Relaxed structures from a DFT study of interstitial F at the C core of the basal 90° Shockley partial in SiC (P63mc)

They can include metastable forms and reference structures, such as a clean host or a free molecule. Learned potentials proposed many of the starting structures, and made any amorphous part.

The defect in the dipole's cell (C448FSi448, charge -1), relaxed in r2SCAN:
897
Lattice="19.5304 -20.1947 -1.4829 17.7455 20.1947 1.5496 0 0 12.3107" pbc="T T T"
C 7.001 -3.002 -0.078
Si 5.321 -2.269 -0.086
C 19.113 -17.968 -0.006
Si 20.905 -17.345 -0.014
C 20.991 -15.45 0.003
C 15.697 -15.423 0.013
Si 17.465 -14.802 0.012
Si 22.78 -14.825 0.003
C 17.504 -12.906 0.024
C 22.819 -12.92 0.023
Si 15.738 -12.279 0.027
Si 21.044 -12.284 0.025
Si 26.392 -12.308 0.04
C 10.429 -10.422 0.032
C 15.737 -10.396 0.039
C 21.054 -10.389 0.038
C 26.402 -10.393 0.045
Si 13.963 -9.784 0.04
Si 19.273 -9.758 0.041
Si 24.621 -9.74 0.042
C 8.645 -7.96 0.013
Si 10.418 -7.37 0.045
C 31.815 -5.313 0.041
Si 6.925 -4.879 -0.026
Si 28.181 -4.549 0.044
C 33.745 -2.81 0.023
C 28.172 -2.584 0.033
Si 31.971 -2.139 0.022
C 13.939 -7.9 0.054
C 19.249 -7.862 0.054
C 24.616 -7.826 0.051
C 29.973 -7.816 0.05
Si 15.695 -7.26 0.058
Si 21.023 -7.226 0.054
Si 26.401 -7.162 0.052
C 10.404 -5.51 0.071
C 15.638 -5.372 0.076
C 20.964 -5.337 0.065
C 26.384 -5.248 0.057
Si 12.133 -4.821 0.082
Si 17.389 -4.726 0.073
Si 22.737 -4.685 0.064
C 12.057 -2.908 0.122
C 17.265 -2.831 0.086
C 22.61 -2.797 0.073
Si 15.474 -2.215 0.104
Si 20.79 -2.183 0.077
Si 26.208 -2.05 0.072
C 15.236 -0.327 0.123
C 20.553 -0.302 0.082
C 25.782 -0.223 0.118
Si 18.763 0.324 0.089
Si 24.024 0.359 0.089
Si 10.272 -2.495 0.18
Si 13.423 0.306 0.167
C 9.643 -0.845 0.941
C 8.195 -0.633 1.23
C 2.934 -0.322 1.437
Si 4.751 0.287 1.395
C 4.948 2.177 1.443
Si 6.787 2.762 1.445
Si 18.248 -17.333 1.536
C 23.664 -15.472 1.537
C 18.336 -15.439 1.547
Si 20.113 -14.811 1.545
Si 7.76 -7.372 1.547
C 7.766 -5.511 1.536
C 4.433 -2.885 1.468
Si 7.813 -2.48 1.491
Si 2.707 -2.218 1.471
C 34.897 -0.29 1.543
C 29.665 -0.183 1.504
Si 36.689 0.334 1.537
Si 31.424 0.382 1.534
C 6.83 4.67 1.491
Si 8.633 5.289 1.546
C 8.641 7.22 1.544
C 12.207 9.785 1.547
Si 15.778 10.414 1.55
Si 10.43 10.452 1.539
C 15.8 12.313 1.536
C 21.096 12.278 1.539
Si 17.582 12.933 1.534
Si 22.866 12.873 1.542
Si 12.241 12.986 1.533
C 17.644 14.824 1.519
C 22.902 14.753 1.523
Si 19.431 15.449 1.514
Si 14.098 15.492 1.52
C 19.557 17.346 1.488
Si 17.811 17.996 1.494
Si 14.834 -14.781 1.554
C 14.861 -12.894 1.565
C 20.156 -12.912 1.561
C 25.493 -12.944 1.572
Si 13.092 -12.281 1.567
Si 18.385 -12.283 1.565
Si 23.715 -12.29 1.566
C 13.089 -10.408 1.576
C 18.39 -10.392 1.577
C 23.727 -10.387 1.578
Si 11.313 -9.818 1.574
Si 16.614 -9.766 1.58
Si 21.943 -9.75 1.579
Si 27.292 -9.735 1.586
C 11.3 -7.951 1.583
C 16.586 -7.874 1.594
C 21.927 -7.849 1.59
C 27.297 -7.811 1.589
Si 13.051 -7.303 1.594
Si 18.351 -7.241 1.595
Si 23.707 -7.201 1.591
Si 29.079 -7.152 1.588
C 13.011 -5.421 1.616
C 18.289 -5.353 1.608
C 23.662 -5.308 1.6
C 29.093 -5.225 1.583
Si 9.531 -4.963 1.626
Si 14.748 -4.753 1.619
Si 20.052 -4.71 1.606
Si 25.445 -4.631 1.599
Si 30.925 -4.646 1.578
C 14.635 -2.856 1.641
C 19.923 -2.819 1.615
C 31.008 -2.755 1.566
C 25.341 -2.743 1.61
Si 18.121 -2.199 1.624
Si 34.672 -2.181 1.558
Si 23.482 -2.146 1.612
Si 29.212 -2.02 1.559
C 17.903 -0.314 1.63
C 23.18 -0.278 1.625
Si 21.404 0.336 1.619
C 10.504 2.063 1.644
C 15.933 2.207 1.621
C 21.242 2.23 1.605
C 31.598 2.277 1.552
C 26.43 2.381 1.597
Si 12.303 2.774 1.626
Si 17.703 2.84 1.609
Si 22.991 2.868 1.6
Si 33.362 2.88 1.553
Si 28.168 3.001 1.561
C 12.235 4.675 1.585
C 17.615 4.729 1.589
C 22.92 4.757 1.587
C 28.182 4.863 1.568
Si 14.024 5.339 1.585
Si 19.384 5.364 1.585
Si 24.671 5.415 1.583
Si 29.949 5.439 1.567
C 13.993 7.245 1.566
C 19.34 7.258 1.571
C 24.643 7.293 1.575
C 29.957 7.316 1.576
Si 12.207 7.877 1.56
Si 17.562 7.882 1.568
Si 22.872 7.883 1.572
Si 28.18 7.907 1.576
C 17.551 9.773 1.554
C 22.855 9.759 1.561
Si 21.088 10.389 1.555
Si 26.397 10.366 1.57
C 9.515 -3.13 1.717
Si 12.855 -2.261 1.675
C 12.547 -0.376 1.737
Si 16.101 0.314 1.65
Si 26.644 0.51 1.673
Si 10.709 0.176 2.06
Si 7.426 0.192 2.82
C 5.589 -0.371 2.919
C 6.973 -3.015 3.04
Si 5.304 -2.267 3.008
Si 2.072 0.32 2.986
Si 28.801 0.53 3.029
C 7.676 2.093 2.983
C 2.249 2.212 3.002
Si 4.058 2.826 2.991
Si 5.934 5.335 3.033
C 16.901 17.363 3.038
C 19.113 -17.969 3.072
Si 20.905 -17.345 3.064
C 20.991 -15.45 3.081
C 15.697 -15.423 3.091
Si 17.465 -14.802 3.089
Si 22.779 -14.824 3.081
C 17.504 -12.906 3.102
C 22.819 -12.92 3.101
Si 15.738 -12.279 3.105
Si 21.044 -12.284 3.102
Si 26.39 -12.305 3.117
C 10.429 -10.423 3.11
C 15.737 -10.396 3.117
C 21.054 -10.389 3.115
C 26.401 -10.391 3.122
Si 13.963 -9.785 3.118
Si 19.273 -9.758 3.118
Si 24.62 -9.739 3.12
C 8.645 -7.964 3.091
C 13.938 -7.9 3.131
C 19.248 -7.862 3.131
C 24.616 -7.826 3.128
C 29.973 -7.816 3.127
Si 10.419 -7.379 3.127
Si 15.695 -7.261 3.135
Si 21.022 -7.226 3.131
Si 26.4 -7.162 3.129
C 20.964 -5.337 3.142
C 31.815 -5.312 3.118
C 26.384 -5.248 3.135
Si 6.915 -4.886 3.07
Si 22.737 -4.685 3.141
Si 28.181 -4.549 3.121
C 33.745 -2.81 3.1
C 28.172 -2.584 3.111
Si 26.208 -2.05 3.149
Si 31.971 -2.139 3.099
C 32.265 -0.26 3.076
Si 34.045 0.349 3.082
C 18.6 2.217 3.149
C 34.217 2.241 3.089
C 23.859 2.256 3.14
C 29.013 2.398 3.093
Si 9.534 2.695 3.132
Si 20.359 2.849 3.142
Si 25.576 2.946 3.135
Si 30.765 2.932 3.093
C 9.529 4.625 3.105
C 14.935 4.714 3.128
C 20.275 4.738 3.126
C 25.547 4.821 3.122
C 30.819 4.815 3.104
Si 11.321 5.304 3.117
Si 16.714 5.357 3.124
Si 22.036 5.374 3.123
Si 27.304 5.45 3.11
C 11.312 7.225 3.099
C 16.672 7.255 3.108
C 21.995 7.263 3.112
C 27.296 7.319 3.114
Si 9.533 7.876 3.084
Si 14.887 7.879 3.104
Si 20.223 7.879 3.108
Si 25.521 7.897 3.113
C 9.538 9.795 3.077
C 14.883 9.776 3.089
C 20.206 9.764 3.095
C 25.51 9.764 3.108
Si 13.106 10.426 3.084
Si 18.439 10.403 3.09
Si 23.736 10.371 3.099
C 23.733 12.247 3.086
C 13.127 12.334 3.073
C 18.456 12.298 3.076
Si 20.23 12.912 3.075
Si 14.919 12.951 3.072
C 14.978 14.843 3.06
C 20.285 14.802 3.057
Si 22.062 15.409 3.055
Si 16.776 15.468 3.056
C 10.41 -5.528 3.156
C 15.638 -5.373 3.152
Si 12.133 -4.83 3.164
Si 17.39 -4.727 3.15
C 12.068 -2.937 3.205
C 17.267 -2.833 3.163
C 22.61 -2.797 3.15
Si 15.476 -2.219 3.18
Si 20.79 -2.183 3.153
C 15.242 -0.332 3.198
C 20.552 -0.302 3.158
C 25.783 -0.223 3.195
Si 18.762 0.324 3.164
Si 24.025 0.359 3.166
C 13.244 2.173 3.173
Si 15.023 2.825 3.157
Si 10.303 -2.438 3.277
Si 13.428 0.284 3.252
C 9.867 -0.601 3.628
C 8.291 -0.578 4.221
Si 7.87 -2.414 4.55
C 2.924 -0.32 4.52
Si 4.737 0.291 4.477
C 4.937 2.182 4.525
Si 6.771 2.771 4.527
Si 18.248 -17.333 4.615
C 23.662 -15.469 4.617
C 18.336 -15.439 4.625
Si 14.834 -14.782 4.632
Si 20.114 -14.811 4.624
C 14.862 -12.894 4.642
C 20.156 -12.911 4.639
Si 13.093 -12.282 4.644
Si 18.385 -12.283 4.642
Si 23.714 -12.289 4.644
Si 7.762 -7.372 4.626
C 7.772 -5.515 4.615
C 4.423 -2.885 4.553
C 31.008 -2.755 4.643
Si 2.701 -2.217 4.554
Si 34.672 -2.181 4.636
Si 29.212 -2.02 4.637
C 34.897 -0.29 4.622
C 29.665 -0.183 4.581
Si 36.688 0.334 4.616
Si 31.424 0.382 4.612
C 31.598 2.277 4.63
Si 33.362 2.879 4.63
Si 28.167 3.001 4.639
C 6.823 4.678 4.572
C 28.182 4.863 4.645
Si 8.626 5.297 4.625
Si 29.949 5.439 4.645
C 8.639 7.225 4.622
C 13.993 7.245 4.644
C 19.339 7.258 4.649
Si 12.206 7.875 4.636
Si 17.562 7.882 4.645
Si 22.872 7.883 4.65
C 12.207 9.785 4.623
C 17.551 9.772 4.631
C 22.855 9.758 4.64
Si 15.777 10.412 4.626
Si 21.088 10.388 4.633
Si 26.397 10.364 4.648
Si 10.43 10.453 4.615
C 15.8 12.312 4.613
C 21.094 12.275 4.618
Si 17.582 12.932 4.612
Si 22.863 12.87 4.621
Si 12.241 12.986 4.61
C 22.895 14.747 4.604
C 17.644 14.824 4.597
Si 19.43 15.449 4.593
Si 14.098 15.492 4.597
C 19.555 17.346 4.567
Si 17.81 17.996 4.572
C 18.015 19.891 4.556
C 25.491 -12.94 4.65
C 13.09 -10.41 4.654
C 18.39 -10.392 4.655
C 23.726 -10.385 4.656
Si 11.314 -9.821 4.653
Si 16.614 -9.766 4.658
Si 21.943 -9.75 4.657
Si 27.291 -9.733 4.664
C 11.302 -7.955 4.664
C 16.586 -7.874 4.671
C 21.927 -7.848 4.668
C 27.296 -7.81 4.667
Si 13.052 -7.306 4.674
Si 18.351 -7.242 4.672
Si 23.707 -7.2 4.669
Si 29.079 -7.152 4.665
C 13.015 -5.427 4.696
C 18.29 -5.354 4.685
C 23.662 -5.307 4.677
C 29.094 -5.225 4.661
Si 9.532 -4.944 4.695
Si 14.75 -4.755 4.697
Si 20.053 -4.71 4.683
Si 25.445 -4.631 4.677
Si 30.925 -4.646 4.656
C 14.644 -2.858 4.719
C 19.925 -2.82 4.692
C 25.341 -2.743 4.688
Si 12.864 -2.263 4.749
Si 18.123 -2.2 4.7
Si 23.483 -2.146 4.689
C 17.907 -0.314 4.706
C 23.181 -0.278 4.702
Si 16.107 0.313 4.725
Si 21.406 0.336 4.695
C 10.511 2.084 4.713
C 15.937 2.206 4.696
C 21.242 2.23 4.681
C 26.43 2.381 4.675
Si 12.306 2.778 4.701
Si 17.705 2.84 4.685
Si 22.991 2.868 4.678
C 12.238 4.678 4.663
C 17.615 4.729 4.666
C 22.921 4.757 4.664
Si 14.025 5.34 4.662
Si 19.384 5.364 4.662
Si 24.671 5.415 4.66
C 24.643 7.292 4.653
C 29.957 7.316 4.654
Si 28.181 7.907 4.654
C 9.536 -3.115 4.771
C 12.575 -0.375 4.82
Si 26.644 0.51 4.751
Si 10.71 0.189 5.008
Si 7.478 0.202 5.853
C 5.614 -0.365 5.979
Si 20.904 -17.344 6.143
Si 6.926 -4.868 6.139
C 6.999 -2.992 6.096
Si 5.321 -2.261 6.075
Si 2.07 0.322 6.067
Si 28.801 0.53 6.107
C 7.686 2.104 6.05
C 2.247 2.213 6.082
Si 4.055 2.829 6.072
Si 5.93 5.34 6.112
Si 14.919 12.951 6.149
C 14.977 14.843 6.138
C 20.283 14.802 6.136
Si 22.059 15.411 6.136
Si 16.776 15.468 6.134
C 16.901 17.363 6.117
C 19.113 -17.968 6.151
C 15.697 -15.423 6.168
C 20.991 -15.449 6.16
Si 17.465 -14.802 6.167
Si 22.779 -14.823 6.16
C 17.504 -12.906 6.179
C 22.819 -12.919 6.179
Si 15.738 -12.28 6.183
Si 21.044 -12.284 6.18
Si 26.389 -12.301 6.195
C 10.429 -10.424 6.188
C 15.738 -10.396 6.195
C 21.054 -10.389 6.193
C 26.399 -10.388 6.2
Si 13.963 -9.785 6.196
Si 19.273 -9.758 6.196
Si 24.619 -9.737 6.197
C 8.647 -7.963 6.169
C 13.94 -7.902 6.21
C 19.248 -7.862 6.209
C 24.615 -7.825 6.206
C 29.973 -7.815 6.205
Si 10.419 -7.373 6.202
Si 15.696 -7.261 6.213
Si 21.022 -7.226 6.209
Si 26.4 -7.161 6.207
C 10.41 -5.52 6.228
C 15.64 -5.374 6.231
C 20.964 -5.337 6.219
C 31.815 -5.312 6.196
C 26.383 -5.248 6.212
Si 12.135 -4.827 6.238
Si 17.391 -4.727 6.228
Si 22.737 -4.685 6.219
Si 28.181 -4.549 6.199
C 17.272 -2.834 6.241
C 22.611 -2.797 6.228
C 33.745 -2.809 6.178
C 28.172 -2.584 6.189
Si 20.791 -2.183 6.231
Si 26.208 -2.05 6.227
Si 31.971 -2.139 6.177
C 20.556 -0.302 6.235
C 32.265 -0.26 6.154
Si 18.769 0.324 6.238
Si 34.045 0.349 6.161
Si 24.024 0.359 6.244
C 13.252 2.178 6.245
C 18.603 2.217 6.224
C 34.217 2.241 6.167
C 23.858 2.256 6.218
C 29.013 2.397 6.171
Si 9.541 2.706 6.193
Si 15.029 2.828 6.231
Si 20.361 2.85 6.218
Si 25.575 2.946 6.213
Si 30.765 2.932 6.171
C 9.529 4.637 6.179
C 14.939 4.717 6.205
C 20.276 4.738 6.203
C 25.547 4.821 6.2
C 30.819 4.815 6.182
Si 11.323 5.311 6.191
Si 16.716 5.359 6.201
Si 22.037 5.374 6.201
Si 27.304 5.45 6.187
C 11.312 7.23 6.176
C 16.673 7.256 6.186
C 21.996 7.264 6.19
C 27.296 7.319 6.191
Si 9.532 7.882 6.16
Si 14.889 7.881 6.18
Si 20.223 7.879 6.186
Si 25.521 7.897 6.191
C 9.538 9.799 6.154
C 14.883 9.778 6.166
C 20.206 9.764 6.174
C 25.51 9.763 6.187
Si 13.106 10.428 6.16
Si 18.439 10.403 6.168
Si 23.737 10.372 6.178
C 23.735 12.248 6.164
C 13.127 12.334 6.15
C 18.455 12.298 6.153
Si 20.23 12.912 6.153
C 12.075 -2.935 6.278
Si 10.311 -2.424 6.32
Si 15.483 -2.218 6.256
C 15.256 -0.33 6.276
C 25.782 -0.223 6.273
Si 13.443 0.288 6.318
C 9.88 -0.591 6.607
C 8.303 -0.563 7.277
Si 4.759 0.293 7.546
C 4.433 -2.88 7.624
Si 7.881 -2.4 7.613
Si 2.709 -2.215 7.628
C 2.937 -0.319 7.595
C 4.946 2.184 7.601
Si 6.781 2.774 7.599
C 6.825 4.682 7.647
C 19.552 17.347 7.648
C 18.014 19.892 7.636
Si 18.248 -17.332 7.692
C 23.665 -15.471 7.695
C 18.336 -15.439 7.703
Si 14.834 -14.781 7.71
Si 20.113 -14.811 7.702
C 14.861 -12.894 7.72
C 20.156 -12.911 7.717
C 25.494 -12.942 7.729
Si 13.092 -12.281 7.722
Si 18.385 -12.283 7.72
Si 23.715 -12.289 7.722
C 13.09 -10.409 7.732
C 18.39 -10.392 7.733
C 23.727 -10.386 7.734
Si 11.314 -9.819 7.73
Si 16.614 -9.766 7.736
Si 21.943 -9.75 7.735
Si 27.291 -9.732 7.742
C 11.302 -7.952 7.74
C 21.927 -7.848 7.746
C 27.296 -7.81 7.745
Si 7.764 -7.365 7.701
Si 23.707 -7.2 7.747
Si 29.079 -7.152 7.743
C 7.776 -5.505 7.688
C 29.093 -5.225 7.739
Si 30.925 -4.646 7.734
C 31.008 -2.755 7.721
Si 34.671 -2.181 7.714
Si 29.212 -2.02 7.714
C 34.896 -0.289 7.7
C 29.664 -0.183 7.659
Si 36.688 0.334 7.695
Si 31.424 0.382 7.689
C 31.598 2.277 7.707
Si 33.362 2.88 7.708
Si 28.167 3.001 7.716
C 12.243 4.686 7.738
C 17.619 4.731 7.742
C 22.92 4.757 7.742
C 28.182 4.863 7.723
Si 8.625 5.315 7.694
Si 14.03 5.346 7.738
Si 19.387 5.366 7.739
Si 24.671 5.415 7.738
Si 29.949 5.439 7.723
C 8.637 7.237 7.696
C 13.995 7.25 7.722
C 19.341 7.259 7.726
C 24.643 7.292 7.731
C 29.957 7.316 7.731
Si 12.208 7.882 7.712
Si 17.564 7.884 7.722
Si 22.872 7.883 7.728
Si 28.18 7.906 7.732
C 12.208 9.789 7.7
C 17.551 9.774 7.709
C 22.855 9.759 7.718
Si 15.778 10.415 7.703
Si 21.089 10.39 7.71
Si 26.398 10.364 7.726
Si 10.43 10.454 7.693
C 15.8 12.313 7.69
C 21.097 12.278 7.695
Si 17.582 12.933 7.689
Si 22.867 12.875 7.698
Si 12.241 12.987 7.688
C 17.643 14.824 7.675
C 22.902 14.754 7.68
Si 19.429 15.449 7.671
Si 14.098 15.492 7.675
Si 17.808 17.997 7.652
C 16.586 -7.874 7.75
Si 13.053 -7.305 7.75
Si 18.352 -7.242 7.75
C 13.016 -5.426 7.772
C 18.291 -5.354 7.764
C 23.662 -5.307 7.755
Si 9.537 -4.93 7.765
Si 14.751 -4.754 7.773
Si 20.053 -4.711 7.761
Si 25.445 -4.631 7.755
C 9.55 -3.096 7.832
C 14.648 -2.857 7.795
C 19.927 -2.82 7.771
C 25.341 -2.743 7.766
Si 12.871 -2.26 7.817
Si 18.127 -2.2 7.778
Si 23.482 -2.146 7.768
C 17.919 -0.314 7.781
C 23.18 -0.278 7.781
Si 16.128 0.315 7.794
Si 21.404 0.336 7.774
Si 26.643 0.51 7.829
C 10.518 2.097 7.76
C 15.947 2.209 7.77
C 21.241 2.23 7.76
C 26.429 2.381 7.752
Si 12.318 2.789 7.766
Si 17.712 2.843 7.761
Si 22.991 2.868 7.756
C 12.59 -0.367 7.885
Si 10.716 0.197 7.984
Si 7.502 0.21 8.925
Si 5.328 -2.258 9.147
C 5.631 -0.362 9.055
Si 2.076 0.322 9.142
C 7.706 2.113 9.124
Si 4.061 2.828 9.148
C 19.114 -17.968 9.228
Si 20.905 -17.344 9.22
C 15.697 -15.423 9.246
C 20.991 -15.45 9.237
Si 17.465 -14.802 9.245
Si 22.78 -14.825 9.237
C 8.647 -7.961 9.245
Si 6.928 -4.866 9.21
C 7.006 -2.989 9.163
C 32.264 -0.259 9.232
Si 34.044 0.349 9.238
Si 28.801 0.53 9.185
C 2.251 2.213 9.159
C 34.216 2.242 9.245
C 29.013 2.397 9.248
Si 9.559 2.761 9.229
Si 30.765 2.932 9.249
C 9.532 4.668 9.24
Si 5.935 5.336 9.19
Si 9.532 7.883 9.239
C 9.538 9.8 9.232
C 14.884 9.782 9.243
Si 13.106 10.429 9.238
Si 18.439 10.404 9.246
C 13.127 12.335 9.228
C 18.456 12.299 9.231
C 23.737 12.251 9.241
Si 20.231 12.914 9.23
Si 14.919 12.951 9.227
C 14.977 14.844 9.216
C 20.287 14.804 9.213
Si 22.064 15.415 9.21
Si 16.776 15.468 9.212
C 16.9 17.364 9.195
C 17.504 -12.906 9.257
C 22.82 -12.92 9.257
Si 15.738 -12.279 9.261
Si 21.044 -12.284 9.258
Si 26.391 -12.305 9.274
C 10.429 -10.422 9.266
C 15.737 -10.396 9.272
C 21.054 -10.389 9.271
C 26.401 -10.39 9.278
Si 13.963 -9.784 9.274
Si 19.273 -9.758 9.274
Si 24.62 -9.739 9.275
C 13.939 -7.9 9.288
C 19.249 -7.862 9.287
C 24.616 -7.826 9.284
C 29.973 -7.815 9.284
Si 10.419 -7.369 9.277
Si 15.695 -7.26 9.292
Si 21.023 -7.226 9.287
Si 26.4 -7.162 9.285
C 10.41 -5.513 9.301
C 15.64 -5.373 9.309
C 20.964 -5.337 9.298
C 31.815 -5.312 9.274
C 26.383 -5.248 9.29
Si 12.137 -4.825 9.312
Si 17.392 -4.727 9.306
Si 22.737 -4.685 9.297
Si 28.181 -4.549 9.277
C 12.082 -2.933 9.349
C 17.273 -2.834 9.319
C 22.611 -2.797 9.306
C 33.745 -2.81 9.256
C 28.172 -2.584 9.266
Si 15.487 -2.219 9.332
Si 20.791 -2.183 9.31
Si 26.208 -2.05 9.305
Si 31.971 -2.139 9.255
C 15.284 -0.329 9.341
C 20.554 -0.302 9.315
Si 18.766 0.324 9.321
Si 24.024 0.359 9.322
C 13.274 2.193 9.31
C 18.601 2.218 9.305
C 23.858 2.256 9.296
Si 15.046 2.838 9.303
Si 20.36 2.85 9.298
Si 25.575 2.946 9.291
C 14.946 4.726 9.281
C 20.275 4.738 9.282
C 25.547 4.821 9.278
C 30.819 4.815 9.259
Si 11.331 5.33 9.263
Si 16.722 5.364 9.277
Si 22.036 5.375 9.279
Si 27.304 5.45 9.265
C 11.315 7.241 9.252
C 16.676 7.26 9.263
C 21.996 7.264 9.268
C 27.296 7.319 9.269
Si 14.893 7.888 9.257
Si 20.223 7.88 9.264
Si 25.521 7.897 9.269
C 20.207 9.765 9.251
C 25.51 9.764 9.264
Si 23.738 10.374 9.255
Si 10.325 -2.415 9.383
C 25.782 -0.223 9.351
Si 13.504 0.302 9.357
C 9.908 -0.583 9.65
C 8.324 -0.569 10.356
Si 4.762 0.291 10.619
C 4.435 -2.882 10.697
Si 7.882 -2.403 10.68
Si 2.71 -2.216 10.703
C 2.941 -0.32 10.671
C 29.664 -0.183 10.737
Si 10.963 0.382 10.712
C 4.951 2.18 10.677
C 10.586 2.22 10.746
Si 6.79 2.763 10.676
C 6.832 4.673 10.727
Si 19.431 15.45 10.748
C 19.556 17.347 10.723
Si 17.811 17.997 10.728
C 18.018 19.892 10.712
Si 18.248 -17.333 10.769
C 23.666 -15.473 10.771
C 18.336 -15.439 10.781
Si 14.834 -14.781 10.787
Si 20.113 -14.811 10.779
C 14.861 -12.894 10.798
C 20.156 -12.911 10.794
C 25.494 -12.945 10.806
Si 13.092 -12.28 10.8
Si 18.385 -12.283 10.798
Si 23.716 -12.29 10.799
C 13.089 -10.408 10.81
C 18.39 -10.392 10.811
C 23.728 -10.387 10.811
Si 11.313 -9.817 10.807
Si 16.614 -9.766 10.814
Si 21.944 -9.75 10.812
Si 27.292 -9.734 10.82
C 11.3 -7.949 10.817
C 16.586 -7.873 10.828
C 21.927 -7.849 10.824
C 27.297 -7.811 10.823
Si 7.764 -7.368 10.777
Si 13.052 -7.302 10.829
Si 18.352 -7.241 10.828
Si 23.708 -7.201 10.824
Si 29.079 -7.152 10.821
C 7.776 -5.507 10.762
C 18.29 -5.353 10.842
C 23.662 -5.308 10.833
C 29.093 -5.225 10.817
Si 9.535 -4.936 10.838
Si 20.053 -4.71 10.84
Si 25.445 -4.631 10.833
Si 30.925 -4.646 10.812
C 19.925 -2.819 10.849
C 31.008 -2.755 10.799
C 25.341 -2.743 10.843
Si 34.672 -2.181 10.791
Si 23.482 -2.146 10.846
Si 29.211 -2.02 10.792
C 34.897 -0.289 10.777
Si 36.689 0.334 10.771
Si 31.424 0.382 10.767
C 21.241 2.23 10.838
C 31.597 2.277 10.785
C 26.429 2.381 10.83
Si 17.707 2.842 10.843
Si 12.36 2.858 10.825
Si 22.99 2.868 10.834
Si 33.362 2.88 10.786
Si 28.167 3.001 10.794
C 12.266 4.729 10.812
C 17.616 4.731 10.822
C 22.92 4.757 10.82
C 28.182 4.863 10.801
Si 8.632 5.301 10.777
Si 14.045 5.367 10.815
Si 19.386 5.365 10.818
Si 24.671 5.415 10.816
Si 29.949 5.439 10.8
C 8.641 7.228 10.778
C 14.003 7.262 10.799
C 19.34 7.259 10.804
C 24.643 7.293 10.809
C 29.957 7.316 10.809
Si 12.21 7.882 10.792
Si 17.564 7.884 10.801
Si 22.872 7.884 10.805
Si 28.18 7.907 10.809
C 12.208 9.789 10.779
C 17.551 9.774 10.787
C 22.855 9.76 10.795
Si 15.778 10.415 10.782
Si 21.089 10.39 10.788
Si 26.398 10.366 10.803
Si 10.43 10.454 10.772
C 15.8 12.314 10.769
C 21.098 12.279 10.773
Si 17.583 12.933 10.767
Si 22.868 12.876 10.775
Si 12.241 12.987 10.766
C 17.644 14.825 10.753
C 22.905 14.756 10.756
Si 14.098 15.492 10.753
C 13.012 -5.419 10.851
Si 14.75 -4.752 10.851
C 9.549 -3.093 10.896
C 14.641 -2.853 10.874
Si 12.865 -2.258 10.886
Si 18.123 -2.199 10.858
C 12.647 -0.35 10.914
C 17.908 -0.314 10.866
C 23.18 -0.278 10.859
Si 16.11 0.316 10.884
Si 21.404 0.336 10.853
Si 26.644 0.51 10.906
C 15.937 2.209 10.854
Si 7.474 0.18 12.015
C 5.622 -0.373 12.136
F 10.068 0.318 12.093
Si 2.075 0.321 12.218
C 7.709 2.08 12.206
C 2.251 2.212 12.235
Si 4.061 2.826 12.224
C 32.265 -0.26 12.309
Si 34.045 0.349 12.315
Si 28.801 0.53 12.263
C 34.217 2.242 12.323
C 29.013 2.397 12.326
Si 9.574 2.698 12.327
Si 30.765 2.932 12.326
C 9.543 4.626 12.328
C 30.819 4.815 12.337
Si 5.936 5.334 12.267
Si 11.332 5.317 12.347
Si 27.304 5.45 12.343
C 11.314 7.232 12.332
C 16.674 7.257 12.342
C 21.995 7.264 12.345
C 27.296 7.319 12.347
Si 9.534 7.879 12.318
Si 14.891 7.886 12.339
Si 20.223 7.88 12.342
Si 25.521 7.898 12.347
C 9.538 9.797 12.31
C 14.884 9.781 12.324
C 20.207 9.765 12.329
C 25.511 9.765 12.342
Si 13.106 10.428 12.318
Si 18.439 10.404 12.324
Si 23.738 10.374 12.332
C 13.127 12.335 12.307
C 18.456 12.299 12.309
C 23.737 12.251 12.318
Si 20.231 12.913 12.308
Si 14.919 12.951 12.305
C 14.978 14.843 12.293
C 20.287 14.804 12.29
Si 22.064 15.413 12.286
Si 16.776 15.468 12.289
C 16.901 17.363 12.272
C 13.238 2.193 12.397
C 18.6 2.218 12.383
C 23.858 2.256 12.374
Si 15.026 2.831 12.389
Si 20.359 2.85 12.376
Si 25.576 2.946 12.368
C 14.939 4.721 12.36
C 20.275 4.738 12.36
C 25.547 4.821 12.356
Si 16.718 5.36 12.358
Si 22.036 5.374 12.357
C 18.018 19.892 13.788
